Relaxed structures from a DFT study of Ag on C's site in C (Fd-3m)

They can include metastable forms and reference structures, such as a clean host or a free molecule. Learned potentials proposed many of the starting structures, and made any amorphous part.

A periodic cell (AgC255, charge -1, net moment 2 μB), relaxed in DD-r2SCAN (17.3% exact exchange):
256
Lattice="-7.0916 7.0916 7.0916 7.0916 -7.0916 7.0916 7.0916 7.0916 -7.0916" pbc="T T T"
C 6.201 6.205 -6.202
C 7.085 5.324 -5.319
C 5.316 7.092 -5.316
C 6.202 4.433 -4.432
C 4.432 6.205 -4.43
C 3.546 3.545 -3.545
C 7.087 3.546 -3.547
C 5.317 5.319 -3.546
C 3.55 7.096 -3.544
C 2.663 2.66 -2.658
C 9.736 2.662 -2.656
C 4.432 4.431 -2.661
C 7.971 4.436 -2.662
C 2.668 6.215 -2.659
C 6.203 6.205 -2.662
C 4.434 7.979 -2.66
C 2.66 9.749 -2.66
C 3.546 1.773 -1.773
C 7.087 1.771 -1.772
C 5.319 3.537 -1.781
C 8.858 3.546 -1.772
C 1.786 3.553 -1.765
C 3.549 5.322 -1.774
C 7.09 5.314 -1.78
C 1.776 7.097 -1.772
C 5.319 7.091 -1.776
C 3.546 8.865 -1.774
C 10.586 1.756 -1.722
C 2.662 0.888 -0.886
C 6.202 0.886 -0.886
C 0.919 2.662 -0.851
C 4.432 2.657 -0.888
C 7.971 2.656 -0.883
C 2.667 4.436 -0.882
C 6.203 4.415 -0.903
C 0.89 6.215 -0.881
C 4.435 6.201 -0.892
C 2.658 7.98 -0.889
C 9.705 0.889 -0.841
C 3.545 0.005 -0.003
C 7.085 0 0.005
C 10.626 -0.006 0.018
C 1.789 1.777 0.018
C 5.317 1.772 0
C 8.839 1.769 0.025
C 3.549 3.545 0.003
C 7.09 3.538 -0.005
C 0.006 3.556 0.018
C 1.777 5.323 0.005
C 5.324 5.289 -0.029
C 0 7.098 0.005
C 3.549 7.094 0
C 1.755 8.868 -0.017
C 6.205 6.154 0.835
C 2.653 -0.877 0.882
C 6.201 -0.883 0.886
C 9.745 -0.891 0.897
C 0.887 0.89 0.89
C 4.432 0.888 0.887
C 7.964 0.887 0.901
C 11.52 0.885 0.893
C -0.885 2.663 0.893
C 2.668 2.659 0.896
C 6.203 2.657 0.887
C 9.747 2.656 0.894
C 0.89 4.438 0.897
C 4.435 4.427 0.882
C 7.983 4.42 0.881
C -0.887 6.219 0.901
C 2.663 6.209 0.89
C 0.883 7.982 0.886
C 4.441 7.976 0.881
C 2.623 9.753 0.853
C 0.876 11.529 0.882
C 5.36 7.037 1.718
C 3.508 8.888 1.742
C 3.535 -1.755 1.767
C 7.088 -1.772 1.776
C 10.636 -1.777 1.778
C 1.767 0.006 1.773
C 5.316 0.002 1.774
C 8.859 0 1.78
C -0.001 1.775 1.776
C 3.55 1.774 1.778
C 7.084 1.771 1.78
C 10.636 1.771 1.777
C -1.772 3.546 1.777
C 1.776 3.546 1.778
C 5.319 3.543 1.772
C 8.869 3.538 1.774
C 0 5.324 1.78
C 3.549 5.318 1.775
C 7.103 5.296 1.761
C -1.772 7.098 1.78
C 1.772 7.095 1.776
C -0.003 8.866 1.774
C -1.775 10.633 1.778
C 1.755 10.648 1.767
C 6.2 -2.651 2.664
C 9.753 -2.659 2.662
C 2.614 -2.614 2.662
C 0.872 -0.873 2.66
C 4.428 -0.88 2.658
C 7.978 -0.883 2.663
C -0.89 0.889 2.661
C 2.659 0.889 2.66
C 6.202 0.888 2.662
C 9.75 0.886 2.662
C -2.656 2.656 2.662
C 0.886 2.66 2.661
C 4.434 2.659 2.661
C 7.977 2.657 2.661
C -0.887 4.433 2.662
C 2.658 4.43 2.662
C 6.209 4.425 2.656
C -2.657 6.205 2.661
C 0.883 6.205 2.663
C 4.441 6.199 2.658
C -0.888 7.981 2.662
C 2.65 7.983 2.664
C -2.659 9.749 2.661
C 0.879 9.754 2.658
C 3.494 -3.495 3.53
C 5.316 -1.766 3.548
C 8.881 -1.755 3.55
C 1.748 -1.748 3.542
C -0.007 0.007 3.544
C 3.545 0.004 3.544
C 7.091 0.002 3.548
C -1.773 1.772 3.546
C 1.772 1.774 3.545
C 5.319 1.773 3.545
C 8.864 1.772 3.547
C -3.538 3.537 3.545
C -0.005 3.542 3.548
C 3.546 3.545 3.546
C 7.092 3.543 3.545
C -1.773 5.319 3.547
C 1.755 5.302 3.55
C 5.32 5.315 3.544
C -3.543 7.091 3.545
C -0.003 7.092 3.548
Ag 5.352 8.83 3.512
C -1.774 8.864 3.545
C 1.765 8.867 3.548
C 7.122 -3.509 3.57
C 3.508 7.061 3.57
C 4.429 -2.645 4.435
C 8.011 -2.624 4.435
C 2.655 -0.88 4.429
C 6.206 -0.88 4.436
C 0.886 0.888 4.43
C 4.435 0.889 4.429
C 7.977 0.888 4.433
C -0.888 2.657 4.432
C 2.66 2.659 4.43
C 6.203 2.659 4.43
C -2.658 4.431 4.432
C 0.876 4.423 4.432
C 4.431 4.428 4.433
C 7.982 4.427 4.429
C -4.427 6.201 4.429
C -0.889 6.205 4.433
C 2.624 6.172 4.435
C 6.206 6.199 4.424
C -2.659 7.979 4.43
C 0.879 7.977 4.436
C -0.89 9.747 4.429
C 6.373 -4.227 4.638
C 4.225 7.81 4.639
C 3.545 -1.767 5.319
C 7.097 -1.755 5.33
C 1.777 0.001 5.312
C 5.32 0.004 5.319
C 0 1.772 5.316
C 3.554 1.772 5.31
C 7.087 1.774 5.315
C -1.774 3.545 5.318
C 1.77 3.542 5.318
C 5.318 3.545 5.318
C 8.861 3.545 5.315
C -3.545 5.322 5.315
C -0.006 5.315 5.32
C 3.538 5.305 5.326
C 7.089 5.318 5.315
C -1.775 7.096 5.315
C 1.754 7.085 5.33
C 7.122 -5.295 5.356
C 5.335 -3.495 5.37
C 5.294 7.061 5.356
C 6.2 -6.2 6.214
C 4.429 -4.43 6.22
C 2.66 -2.66 6.204
C 0.891 -0.892 6.193
C 4.435 -0.88 6.209
C -0.883 0.883 6.198
C 2.676 0.888 6.189
C 6.205 0.889 6.206
C -2.661 2.66 6.202
C 0.89 2.656 6.2
C 4.434 2.659 6.204
C 7.968 2.659 6.196
C -4.437 4.436 6.198
C -0.889 4.433 6.203
C 2.655 4.424 6.209
C 6.203 4.43 6.206
C -2.66 6.215 6.196
C 0.876 6.201 6.211
C 4.429 6.172 6.241
C 6.202 -2.614 6.25
C 7.088 -7.089 7.093
C 5.316 -5.316 7.099
C 3.545 -3.546 7.098
C 1.777 -1.777 7.088
C 5.322 -1.748 7.116
C 0.011 -0.012 7.069
C 3.553 0.001 7.087
C -1.772 1.771 7.088
C 1.802 1.767 7.062
C 5.319 1.774 7.092
C -0.002 3.542 7.091
C 3.546 3.542 7.095
C 7.086 3.546 7.088
C -3.554 3.553 7.078
C -5.324 5.323 7.088
C -1.777 5.336 7.075
C 1.768 5.314 7.097
C 5.314 5.302 7.11
C 0.938 0.886 7.927
C -2.662 4.467 7.945
C 4.435 -2.656 7.985
C 2.671 -0.892 7.973
C 4.434 0.888 7.979
C -0.885 2.65 7.972
C 2.664 2.656 7.974
C 6.203 2.66 7.978
C 0.883 4.428 7.982
C 4.432 4.423 7.988
C 0.055 1.732 8.809
C -1.797 3.583 8.834
C 3.553 -1.778 8.866
C 1.795 -0.012 8.853
C 3.548 1.772 8.864
C 1.773 3.542 8.867
C -0.651 0.652 9.516
C -2.866 2.865 9.583
C 2.666 0.883 9.747
C 0.892 2.65 9.749
C 2.676 -2.676 9.753
C 0.938 -0.938 9.751
C 1.802 -1.803 10.632
C 0.055 -0.055 10.596
C 1.776 1.771 10.636
C 0.892 0.885 11.515
C 1.773 0.002 12.407
C 0.883 -0.883 13.293

A periodic cell (AgC255, charge +1, net moment 2 μB), relaxed in r2SCAN:
256
Lattice="-7.1201 7.1201 7.1201 7.1201 -7.1201 7.1201 7.1201 7.1201 -7.1201" pbc="T T T"
C 6.226 6.227 -6.224
C 7.114 5.343 -5.339
C 5.338 7.119 -5.336
C 6.227 4.45 -4.449
C 4.45 6.23 -4.447
C 3.564 3.561 -3.558
C 7.116 3.56 -3.56
C 5.34 5.34 -3.559
C 3.565 7.126 -3.559
C 2.68 2.674 -2.665
C 6.228 2.669 -2.67
C 4.453 4.451 -2.669
C 8.006 4.451 -2.673
C 2.682 6.243 -2.669
C 6.229 6.23 -2.671
C 4.451 8.013 -2.672
C 3.564 1.782 -1.778
C 7.116 1.779 -1.779
C 1.803 3.572 -1.768
C 5.341 3.558 -1.782
C 8.898 3.558 -1.782
C 3.566 5.345 -1.779
C 7.119 5.337 -1.783
C 1.783 7.126 -1.781
C 5.34 7.12 -1.783
C 3.558 8.902 -1.785
C 10.643 1.756 -1.743
C 2.675 0.894 -0.887
C 6.227 0.891 -0.89
C 9.752 0.877 -0.853
C 4.453 2.671 -0.888
C 8.006 2.667 -0.889
C 6.231 4.443 -0.896
C 2.683 4.457 -0.882
C 0.896 6.242 -0.884
C 4.452 6.231 -0.893
C 2.666 8.014 -0.896
C 0.937 2.677 -0.843
C -0.001 0 0.005
C 3.56 0.006 -0.004
C 7.114 0.001 0.003
C 10.671 -0.013 0.021
C 1.803 1.783 0.023
C 5.34 1.781 0.001
C 8.883 1.777 0.017
C 0.012 3.568 0.021
C 3.566 3.561 0.005
C 7.119 3.556 -0.002
C 1.784 5.345 0.005
C 5.34 5.329 -0.011
C -0.002 7.125 0.003
C 3.559 7.121 -0.004
C 1.756 8.903 -0.023
C 2.623 9.797 0.842
C 2.663 -0.878 0.884
C 6.226 -0.884 0.888
C 9.783 -0.897 0.902
C 0.892 0.893 0.896
C 4.45 0.893 0.891
C 8 0.889 0.9
C 11.567 0.886 0.898
C -0.887 2.672 0.898
C 2.682 2.671 0.904
C 6.229 2.668 0.891
C 9.788 2.667 0.893
C 4.452 4.446 0.891
C 8.014 4.442 0.885
C 0.896 4.456 0.902
C -0.89 6.239 0.9
C 2.671 6.233 0.893
C 6.238 6.201 0.861
C 0.883 8.013 0.888
C 4.446 8.016 0.874
C 0.877 11.576 0.884
C 3.51 8.919 1.725
C 3.55 -1.76 1.767
C 7.119 -1.776 1.78
C 10.68 -1.784 1.787
C 1.776 0.005 1.781
C 5.338 0.004 1.779
C 8.896 0.001 1.786
C 0 1.781 1.784
C 3.565 1.781 1.786
C 7.115 1.779 1.784
C 10.679 1.779 1.783
C -1.78 3.56 1.783
C 1.783 3.559 1.787
C 5.34 3.557 1.781
C 8.902 3.556 1.78
C -0.002 5.343 1.786
C 3.559 5.335 1.782
C 7.125 5.327 1.774
C -1.781 7.124 1.784
C 1.774 7.12 1.78
C 5.344 7.095 1.756
C -0.005 8.901 1.779
C -1.782 10.674 1.786
C 1.758 10.689 1.767
C 6.228 -2.656 2.672
C 9.796 -2.667 2.675
C 2.632 -2.633 2.657
C 0.88 -0.881 2.67
C 4.447 -0.882 2.667
C 8.012 -0.884 2.674
C -0.893 0.891 2.672
C 2.669 0.892 2.672
C 6.227 0.892 2.672
C 9.789 0.891 2.672
C -2.67 2.669 2.671
C 0.889 2.669 2.673
C 4.451 2.668 2.673
C 8.009 2.668 2.67
C -0.892 4.45 2.672
C 2.666 4.443 2.675
C 6.23 4.443 2.669
C -2.669 6.23 2.67
C 0.883 6.227 2.674
C 4.446 6.213 2.677
C -0.893 8.012 2.672
C 2.654 8.011 2.672
C -2.669 9.788 2.673
C 0.881 9.792 2.667
C 3.522 -3.524 3.537
C 7.174 -3.511 3.58
C 1.763 -1.764 3.557
C 5.341 -1.771 3.558
C 8.923 -1.757 3.563
C -0.005 0.004 3.56
C 3.559 0.003 3.56
C 7.12 0.004 3.561
C -1.782 1.78 3.56
C 1.779 1.779 3.561
C 5.339 1.78 3.561
C 8.899 1.781 3.56
C -3.559 3.558 3.559
C -0.007 3.554 3.562
C 3.558 3.555 3.563
C 7.119 3.557 3.559
C -1.782 5.34 3.559
C 1.756 5.316 3.563
C 5.337 5.329 3.562
C -3.558 7.12 3.559
C -0.005 7.119 3.561
C 3.51 7.065 3.58
C -1.781 8.9 3.561
C 1.77 8.898 3.558
C 4.456 -2.659 4.443
C 2.668 -0.887 4.447
C 0.889 0.89 4.449
C 4.45 0.891 4.45
C 8.009 0.893 4.449
C -0.894 2.668 4.448
C 6.226 2.668 4.448
C 9.788 2.671 4.447
C 8.008 4.446 4.447
C -2.672 4.451 4.447
C -4.448 6.23 4.447
C -0.894 6.23 4.449
C -2.669 8.013 4.448
C 2.658 9.783 4.443
C 8.058 -2.624 4.457
C 6.233 -0.882 4.453
C 2.668 2.666 4.451
C 0.876 4.437 4.451
C 4.445 4.439 4.455
C 2.623 6.181 4.457
C 6.223 6.213 4.453
C 0.881 8.006 4.453
C 6.472 -4.246 4.655
C 4.244 7.767 4.655
C 3.561 -1.779 5.338
C 7.132 -1.76 5.349
C 1.782 0 5.337
C 5.34 0.003 5.341
C -0.001 1.779 5.338
C 3.561 1.778 5.338
C 7.113 1.781 5.334
C -1.783 3.561 5.335
C 1.774 3.553 5.341
C 5.337 3.555 5.342
C 8.894 3.561 5.333
C -3.562 5.345 5.333
C -0.007 5.336 5.339
C 7.118 5.335 5.341
C -5.337 7.121 5.341
C -1.782 7.126 5.334
C 1.758 7.107 5.349
C 7.174 -5.321 5.389
C 5.363 -3.524 5.377
C 3.547 5.316 5.352
C 5.32 7.065 5.389
C 6.228 -6.229 6.245
C 4.456 -4.457 6.241
C 2.673 -2.674 6.226
C 0.894 -0.895 6.222
C 4.452 -0.887 6.231
C -0.89 0.889 6.223
C 2.676 0.888 6.224
C 6.228 0.892 6.23
C -2.676 2.674 6.22
C 0.888 2.666 6.227
C 4.448 2.666 6.232
C 7.996 2.671 6.217
C 2.662 4.436 6.238
C 6.224 4.443 6.233
C -4.458 4.457 6.217
C -0.896 4.453 6.224
C -2.672 6.243 6.217
C 0.877 6.223 6.236
C 6.242 -2.633 6.267
C 4.442 6.181 6.277
C 5.341 -5.342 7.13
C 3.561 -3.562 7.121
C 1.783 -1.784 7.117
C 5.342 -1.764 7.137
C 0.005 -0.006 7.107
C 3.563 0 7.118
C -1.783 1.782 7.109
C 1.79 1.779 7.109
C 5.338 1.779 7.121
C -3.573 3.572 7.096
C -0.002 3.56 7.116
C 3.558 3.553 7.126
C 7.113 3.559 7.116
C -5.346 5.345 7.115
C 1.774 5.335 7.125
C 5.336 5.316 7.143
C -1.784 5.363 7.097
C 4.452 -2.67 8.013
C 2.677 -0.895 8.005
C 0.918 0.881 7.981
C 4.451 0.89 8.011
C -0.897 2.673 7.994
C 2.672 2.666 8.011
C 6.226 2.669 8.011
C 0.886 4.448 8.013
C 4.448 4.437 8.024
C -2.678 4.496 7.962
C -1.8 3.609 8.846
C 3.563 -1.783 8.9
C 1.792 -0.006 8.895
C 0.024 1.775 8.876
C 3.562 1.779 8.901
C 1.784 3.56 8.902
C -2.876 2.875 9.547
C -0.731 0.73 9.631
C 2.676 -2.677 9.789
C 0.918 -0.919 9.782
C 2.676 0.889 9.789
C 0.906 2.673 9.797
C 1.79 -1.791 10.679
C 0.024 -0.025 10.676
Ag -1.828 1.827 10.728
C 1.79 1.782 10.682
C 0.906 0.896 11.573
C 0.886 -0.887 13.348

A periodic cell (AgC255, net moment 3 μB), relaxed in r2SCAN:
256
Lattice="-7.1201 7.1201 7.1201 7.1201 -7.1201 7.1201 7.1201 7.1201 -7.1201" pbc="T T T"
C 6.226 6.228 -6.225
C 7.114 5.344 -5.34
C 5.338 7.12 -5.337
C 6.227 4.45 -4.449
C 4.45 6.23 -4.448
C 3.563 3.56 -3.559
C 7.116 3.56 -3.561
C 5.34 5.34 -3.56
C 3.565 7.125 -3.559
C 2.677 2.673 -2.667
C 4.452 4.45 -2.67
C 8.005 4.452 -2.673
C 2.681 6.242 -2.67
C 6.229 6.23 -2.672
C 4.452 8.012 -2.671
C 3.563 1.781 -1.78
C 7.116 1.779 -1.78
C 1.799 3.569 -1.77
C 5.341 3.555 -1.785
C 8.897 3.559 -1.781
C 3.565 5.344 -1.78
C 7.119 5.336 -1.786
C 1.783 7.126 -1.78
C 5.341 7.12 -1.783
C 3.559 8.901 -1.783
C 10.636 1.758 -1.736
C 2.674 0.893 -0.888
C 6.227 0.891 -0.89
C 4.452 2.669 -0.89
C 8.005 2.667 -0.888
C 6.23 4.438 -0.901
C 2.68 4.455 -0.884
C 0.895 6.241 -0.884
C 4.453 6.228 -0.895
C 2.668 8.013 -0.895
C 9.749 0.886 -0.849
C 0.93 2.674 -0.849
C -0.002 0.001 0.003
C 3.56 0.006 -0.004
C 7.114 0 0.004
C 10.67 -0.01 0.019
C 1.8 1.784 0.021
C 5.34 1.78 0
C 8.879 1.776 0.021
C 0.009 3.569 0.019
C 3.565 3.56 0.004
C 7.119 3.554 -0.004
C 1.784 5.345 0.005
C 5.343 5.32 -0.02
C -0.001 7.126 0.004
C 3.561 7.121 -0.003
C 1.759 8.904 -0.02
C 6.234 6.189 0.849
C 2.629 9.794 0.849
C 2.664 -0.879 0.885
C 6.226 -0.885 0.888
C 9.784 -0.896 0.901
C 0.891 0.893 0.895
C 4.45 0.892 0.89
C 7.998 0.89 0.902
C 11.567 0.887 0.897
C -0.888 2.673 0.897
C 2.681 2.67 0.902
C 6.229 2.668 0.89
C 9.788 2.667 0.895
C 4.453 4.445 0.888
C 8.015 4.439 0.885
C 0.895 4.455 0.901
C -0.891 6.242 0.902
C 2.673 6.233 0.893
C 0.885 8.013 0.888
C 4.452 8.013 0.878
C 0.879 11.576 0.885
C 5.361 7.077 1.737
C 3.516 8.922 1.737
C 3.55 -1.761 1.771
C 7.118 -1.777 1.782
C 10.68 -1.784 1.786
C 1.776 0.006 1.78
C 5.338 0.003 1.78
C 8.896 0 1.786
C 0 1.781 1.783
C 3.565 1.781 1.785
C 7.114 1.779 1.785
C 10.679 1.779 1.783
C -1.779 3.56 1.783
C 1.783 3.56 1.786
C 5.341 3.557 1.78
C 8.904 3.554 1.78
C -0.001 5.344 1.786
C 3.561 5.337 1.782
C 7.129 5.321 1.771
C -1.779 7.125 1.785
C 1.777 7.121 1.782
C -0.004 8.901 1.78
C -1.782 10.675 1.785
C 1.76 10.69 1.771
C 6.227 -2.658 2.673
C 9.794 -2.668 2.674
C 2.629 -2.629 2.666
C 0.878 -0.879 2.67
C 4.447 -0.883 2.667
C 8.011 -0.885 2.674
C -0.893 0.892 2.672
C 2.67 0.892 2.671
C 6.227 0.892 2.672
C 9.79 0.891 2.672
C -2.668 2.668 2.672
C 0.889 2.669 2.672
C 4.452 2.668 2.672
C 8.009 2.668 2.671
C -0.891 4.45 2.672
C 2.668 4.445 2.674
C 6.232 4.443 2.667
C -2.668 6.23 2.671
C 0.885 6.228 2.674
C 4.452 6.218 2.673
C -0.892 8.012 2.672
C 2.658 8.013 2.673
C -2.669 9.788 2.672
C 0.882 9.793 2.667
C 3.516 -3.517 3.538
C 7.163 -3.517 3.582
C 1.759 -1.76 3.557
C 5.34 -1.772 3.56
C 8.92 -1.76 3.564
C -0.006 0.005 3.559
C 3.559 0.003 3.559
C 7.12 0.003 3.561
C -1.781 1.78 3.56
C 1.78 1.78 3.56
C 5.34 1.78 3.56
C 8.9 1.78 3.56
C -3.555 3.555 3.559
C -0.006 3.555 3.562
C 3.559 3.557 3.561
C 7.12 3.557 3.559
C -1.781 5.34 3.56
C 1.759 5.32 3.564
C 5.34 5.332 3.56
C -3.557 7.12 3.559
C -0.004 7.12 3.561
C 3.516 7.077 3.582
C -1.781 8.9 3.56
C 1.771 8.9 3.56
C 4.452 -2.658 4.448
C 2.668 -0.885 4.447
C 0.889 0.891 4.448
C 4.452 0.892 4.448
C 8.009 0.892 4.45
C -0.893 2.668 4.449
C 2.67 2.668 4.45
C 6.227 2.668 4.448
C 9.79 2.669 4.448
C -2.67 4.45 4.448
C 8.011 4.445 4.447
C -4.446 6.228 4.447
C -0.893 6.23 4.45
C 6.227 6.218 4.448
C -2.669 8.012 4.448
C -0.892 9.788 4.448
C 2.658 9.787 4.448
C 8.051 -2.629 4.454
C 6.232 -0.883 4.453
C 0.878 4.438 4.45
C 4.447 4.443 4.453
C 2.629 6.189 4.454
C 0.882 8.007 4.453
C 6.435 -4.244 4.656
C 4.244 7.804 4.656
C 3.561 -1.777 5.339
C 7.129 -1.761 5.35
C 1.783 0 5.335
C 5.341 0.003 5.341
C 0 1.779 5.337
C 3.565 1.779 5.335
C 7.114 1.781 5.335
C -1.782 3.56 5.337
C 1.776 3.554 5.34
C 5.338 3.557 5.34
C 8.896 3.56 5.335
C -3.56 5.344 5.335
C -0.006 5.336 5.34
C 3.55 5.321 5.35
C 7.118 5.337 5.339
C -5.338 7.121 5.339
C -1.782 7.125 5.335
C 1.76 7.11 5.35
C 7.163 -5.318 5.384
C 5.361 -3.517 5.384
C 5.318 7.077 5.384
C 6.227 -6.228 6.242
C 4.452 -4.453 6.242
C 2.672 -2.673 6.227
C 0.895 -0.896 6.22
C 4.453 -0.885 6.232
C -0.888 0.887 6.223
C 2.681 0.89 6.219
C 6.229 0.892 6.23
C -2.673 2.673 6.223
C 0.891 2.667 6.225
C 4.45 2.668 6.23
C 7.998 2.67 6.219
C 2.664 4.439 6.236
C 6.226 4.445 6.232
C -4.456 4.455 6.22
C -0.894 4.452 6.225
C -2.671 6.242 6.219
C 0.879 6.224 6.236
C 6.234 -2.629 6.271
C 4.446 6.189 6.271
C 5.34 -5.34 7.128
C 3.561 -3.562 7.123
C 1.784 -1.785 7.116
C 5.343 -1.76 7.141
C 0.009 -0.01 7.101
C 3.565 0 7.116
C -1.781 1.78 7.112
C 1.8 1.776 7.1
C 5.34 1.78 7.12
C -3.57 3.569 7.101
C -0.002 3.559 7.117
C 3.56 3.554 7.124
C 7.114 3.56 7.116
C -5.345 5.345 7.116
C 1.775 5.335 7.125
C 5.336 5.32 7.141
C -1.784 5.36 7.1
C 4.453 -2.668 8.015
C 2.68 -0.896 8.005
C 0.93 0.886 7.969
C 4.452 0.891 8.01
C -0.893 2.667 7.998
C 2.674 2.667 8.008
C 6.227 2.669 8.01
C 0.887 4.447 8.013
C 4.45 4.438 8.022
C -2.675 4.491 7.969
C 3.565 -1.784 8.9
C 1.799 -0.01 8.891
C 0.043 1.758 8.857
C 3.563 1.779 8.9
C -1.802 3.603 8.857
C 1.782 3.559 8.902
C -0.685 0.684 9.584
C -2.876 2.876 9.584
C 2.681 -2.682 9.79
C 0.93 -0.931 9.786
C 2.677 0.887 9.788
C 0.901 2.667 9.793
C 1.8 -1.801 10.677
C 0.043 -0.043 10.658
Ag -1.781 1.78 10.68
C 1.788 1.78 10.68
C 0.901 0.893 11.568
C 0.887 -0.887 13.347
